Relaxed surfaces of GaHf6N3 (P21/m)

Miller indices refer to the conventional cell with roughly a = 10.1 Å, b = 3.2 Å, c = 10.1 Å, beta = 108.6°. A slab's termination, or an adsorbate's site, needn't be the most stable one. Unless it was free, the lattice is the bulk crystal's, which may come from another functional.

A (20-1) slab (6 Ga, 36 Hf and 18 N atoms), relaxed in r2SCAN:
60
Lattice="3.1986 0 0 0 19.3905 0 0 0 28.3678" pbc="T T F"
Ga 2.399 3.532 7.453
Hf 0.8 11.921 7.684
Hf 2.399 14.714 7.985
Hf 0.8 1.158 8.108
N 2.399 19.072 8.085
N 2.399 7.264 8.34
Hf 0.8 8.814 8.342
Hf 0.8 5.78 8.416
Hf 0.8 17.496 8.417
N 2.399 12.671 8.941
N 0.8 15.414 9.329
Hf 2.399 10.704 10.087
N 0.8 1.465 10.234
Hf 2.399 2.994 10.187
Hf 0.8 13.406 10.299
Hf 2.399 19.175 10.473
N 0.8 9.203 10.574
Hf 2.399 7.671 10.804
Hf 2.399 16.043 10.827
Ga 0.8 5.319 11.053
Ga 2.399 12.249 12.423
Hf 0.8 1.497 12.498
Hf 0.8 9.811 12.86
Hf 0.8 17.692 12.915
Hf 2.399 4.14 13.069
N 2.399 8.317 13.095
Hf 0.8 14.593 13.248
N 2.399 16.065 13.21
Hf 0.8 6.808 13.5
N 2.399 2.11 13.947
N 0.8 4.795 14.421
Hf 2.399 0.098 14.868
Hf 2.399 11.703 15.12
N 0.8 10.231 15.158
Hf 0.8 2.765 15.298
N 0.8 17.979 15.273
Hf 2.399 8.604 15.453
Hf 2.399 16.485 15.508
Hf 2.399 5.409 15.87
Ga 0.8 14.048 15.945
Ga 2.399 1.587 17.315
Hf 0.8 10.253 17.541
Hf 0.8 18.626 17.564
N 2.399 17.093 17.794
Hf 0.8 7.121 17.894
N 2.399 5.44 18.134
Hf 2.399 12.89 18.069
Hf 0.8 3.911 18.181
Hf 0.8 15.592 18.281
N 2.399 10.882 19.039
N 0.8 13.625 19.426
Hf 2.399 1.125 19.952
Hf 2.399 8.8 19.951
Hf 2.399 17.482 20.026
N 0.8 19.032 20.028
Hf 2.399 5.748 20.26
N 0.8 7.224 20.283
Hf 0.8 11.583 20.383
Hf 2.399 14.376 20.683
Ga 0.8 3.374 20.915

A (100) slab (4 Ga, 24 Hf and 12 N atoms), relaxed in r2SCAN:
40
Lattice="3.1986 0 0 0 10.0566 0 0 0 33.1541" pbc="T T F"
Hf 0.8 8.41 7.763
Ga 0.8 3.071 8.206
N 2.399 7.08 8.436
Hf 2.399 0.798 8.572
Hf 0.8 5.875 9.391
N 0.8 9.651 9.476
Hf 2.399 3.423 10.471
Hf 2.399 8.382 10.478
Hf 0.8 0.872 11.322
N 0.8 4.693 11.308
Hf 2.399 5.955 12.247
N 2.399 2.154 12.279
Hf 0.8 3.403 13.109
Hf 0.8 8.423 13.361
Hf 2.399 0.888 14.109
N 2.399 7.136 14.367
Hf 0.8 5.855 15.082
N 0.8 9.839 15.247
Ga 2.399 3.369 15.486
Hf 2.399 8.637 16.168
Hf 0.8 1.42 16.986
Ga 0.8 6.687 17.668
N 2.399 0.218 17.907
Hf 2.399 4.201 18.072
N 0.8 2.921 18.787
Hf 0.8 9.169 19.045
Hf 2.399 1.634 19.794
Hf 2.399 6.653 20.045
Hf 0.8 4.102 20.907
N 0.8 7.903 20.875
N 2.399 5.363 21.846
Hf 2.399 9.185 21.832
Hf 0.8 1.674 22.676
Hf 0.8 6.633 22.683
N 2.399 0.406 23.678
Hf 2.399 4.182 23.763
Hf 0.8 9.258 24.582
N 0.8 2.977 24.718
Ga 2.399 6.985 24.948
Hf 2.399 1.646 25.391

A (30-1) slab (8 Ga, 48 Hf and 24 N atoms), relaxed in r2SCAN with the first 40 atoms held:
80
Lattice="3.1986 0 0 0 28.5842 0 0 0 29.9578" pbc="T T F"
Hf 0.8 2.567 12.02
Hf 0.8 7.976 11.979
N 0.8 19.328 11.97
Hf 2.399 5.271 12.081
Hf 2.399 17.887 12.425
Hf 2.399 13.068 12.769
N 0.8 11.618 13.039
Hf 0.8 28.147 13.014
Ga 0.8 15.563 13.204
N 2.399 3.437 13.325
N 0.8 6.179 13.289
Ga 2.399 22.636 13.409
Hf 2.399 10.053 13.599
N 2.399 26.582 13.575
Hf 0.8 25.132 13.845
Hf 0.8 20.312 14.188
Hf 0.8 4.345 14.533
Hf 2.399 1.64 14.635
Hf 2.399 7.049 14.594
N 2.399 18.872 14.643
N 0.8 0.228 15.314
Hf 0.8 17.46 15.323
Hf 0.8 12.051 15.364
Hf 2.399 14.755 15.425
Hf 2.399 27.372 15.769
Hf 2.399 22.552 16.113
Hf 0.8 9.047 16.359
N 0.8 21.102 16.383
Ga 0.8 25.048 16.549
N 0.8 15.663 16.633
N 2.399 12.921 16.669
Ga 2.399 3.537 16.753
N 2.399 7.482 16.919
Hf 2.399 19.537 16.943
Hf 0.8 6.032 17.189
Hf 0.8 1.212 17.533
Hf 0.8 13.829 17.877
Hf 2.399 16.533 17.938
Hf 2.399 11.124 17.979
N 2.399 28.356 17.988
Hf 0.8 1.335 7.803
N 2.399 28.459 7.996
Hf 2.399 24.253 8.62
Hf 0.8 26.998 8.572
Hf 0.8 21.499 8.748
Hf 2.399 3.408 9.381
N 0.8 1.99 9.828
Ga 0.8 5.664 9.826
Hf 0.8 18.552 9.837
N 0.8 25.185 9.848
N 2.399 22.448 9.897
Ga 2.399 13.16 9.979
N 2.399 17.014 10.136
Hf 2.399 0.441 10.332
Hf 0.8 15.575 10.509
Hf 0.8 10.907 11.016
Hf 0.8 23.396 11.122
Hf 2.399 26.088 11.226
N 2.399 9.468 11.308
Hf 2.399 20.718 11.307
N 0.8 9.632 18.65
Hf 0.8 21.596 18.732
Hf 0.8 26.967 18.65
Hf 2.399 24.288 18.836
Hf 2.399 8.193 18.942
Hf 2.399 3.525 19.449
Hf 0.8 18.659 19.626
N 0.8 2.086 19.822
Ga 0.8 5.94 19.979
Hf 2.399 0.548 20.12
Ga 2.399 13.436 20.132
N 2.399 17.11 20.13
N 2.399 22.499 20.11
N 0.8 25.236 20.061
Hf 0.8 15.692 20.577
Hf 2.399 26.185 21.21
Hf 0.8 23.431 21.338
Hf 2.399 20.686 21.386
N 0.8 19.225 21.962
Hf 2.399 17.765 22.154

A (10-1) slab (4 Ga, 24 Hf and 12 N atoms), relaxed in r2SCAN with the first 17 atoms held:
40
Lattice="3.1986 0 0 0 11.713 0 0 0 30.4235" pbc="T T F"
Hf 2.399 2.498 11.707
Hf 2.399 6.937 11.684
Hf 0.8 9.215 13.145
Hf 0.8 4.776 13.168
N 0.8 6.992 13.194
N 2.399 10.762 13.393
Hf 0.8 0.492 13.842
Ga 2.399 2.845 14.529
Hf 2.399 6.961 14.762
Hf 2.399 9.996 15.661
N 0.8 11.6 16.095
Hf 0.8 4.645 16.312
Hf 2.399 1.231 16.701
N 2.399 5.989 16.919
Hf 0.8 7.594 17.352
Hf 0.8 10.628 18.251
Ga 0.8 3.032 18.484
Hf 2.399 4.282 7.609
N 0.8 5.778 7.891
Hf 0.8 10.419 8.262
Hf 2.399 7.15 8.503
N 2.399 0.061 8.704
Hf 0.8 1.611 9.18
Hf 0.8 4.73 10.067
Ga 0.8 8.857 10.353
Hf 2.399 11.187 11.072
N 0.8 0.959 11.448
N 2.399 4.724 11.641
Hf 2.399 5.367 19.113
N 0.8 6.833 19.509
Hf 2.399 8.435 19.788
Hf 2.399 1.109 19.917
N 2.399 10.623 19.855
Hf 0.8 3.479 21.392
Hf 0.8 10.552 21.414
N 0.8 1.116 21.457
N 2.399 4.994 21.499
Hf 0.8 6.515 21.675
Ga 2.399 8.573 22.698
Hf 2.399 1.262 22.844
